Relaxed point defects in Lu6Ni3Zn2 (I4/mmm)

Each is one defect in a periodic cell, named by the atoms that it adds and removes. Nearby atoms may have rearranged, and its site needn't be the most stable one. Unless it was free, the lattice is the bulk crystal's, which may come from another functional.

One interstitial H atom (HLu30Ni15Zn10, net moment 1.4 μB), relaxed in r2SCAN with the lattice free:
56
Lattice="6.699 3.3495 0 10.0486 -3.3495 0 -25.1214 8.3738 -19.3399" pbc="T T T"
Lu -20.096 6.701 -17.742
Lu -16.747 6.703 -17.738
Lu -13.398 6.702 -17.742
Lu -10.048 6.702 -17.738
Lu -16.747 10.053 -17.742
Ni -15.075 5.027 -16.133
Ni -11.72 5.027 -16.127
Ni -8.373 5.027 -16.124
Ni -15.075 8.377 -16.127
Ni -11.721 8.377 -16.133
Lu -10.047 3.349 -14.559
Lu -16.748 6.704 -14.555
Lu -13.398 6.702 -14.563
Lu -10.047 6.7 -14.555
Lu -6.7 6.706 -14.559
Zn -15.078 5.028 -12.729
Zn -11.717 5.031 -12.741
Zn -8.373 5.027 -12.733
Zn -5.03 5.024 -12.741
Zn -1.669 5.027 -12.729
Lu -10.059 3.353 -10.972
Lu -3.349 3.353 -10.985
Lu -6.688 6.702 -10.972
Lu -6.696 3.339 -10.941
Lu -10.051 6.716 -10.941
H 0 5.027 -9.674
Lu -1.675 1.667 -8.375
Lu 1.675 1.678 -8.363
Lu -5.024 5.038 -8.375
Lu -1.661 5.03 -8.406
Lu 1.662 5.024 -8.406
Zn -6.699 3.347 -6.618
Zn 6.703 3.346 -6.606
Zn -3.349 3.353 -6.614
Zn 0.001 3.358 -6.618
Zn 3.347 3.359 -6.606
Lu -5.022 1.678 -4.792
Lu -1.671 1.679 -4.788
Lu 1.675 1.678 -4.785
Lu 5.021 1.677 -4.788
Lu 8.372 1.677 -4.792
Ni 0 0.001 -3.221
Ni 3.35 0.001 -3.215
Ni 6.699 0.003 -3.223
Ni 0 3.355 -3.215
Ni 3.35 3.355 -3.221
Lu 5.025 -1.672 -1.609
Lu 8.375 -1.671 -1.606
Lu 1.675 1.678 -1.605
Lu 5.024 1.678 -1.606
Lu 8.374 1.678 -1.609
Ni 0 0.002 -0.005
Ni 3.351 0.003 -0.002
Ni 6.699 0.003 -0.004
Ni 10.048 0.003 -0.002
Ni 13.399 0.004 -0.005
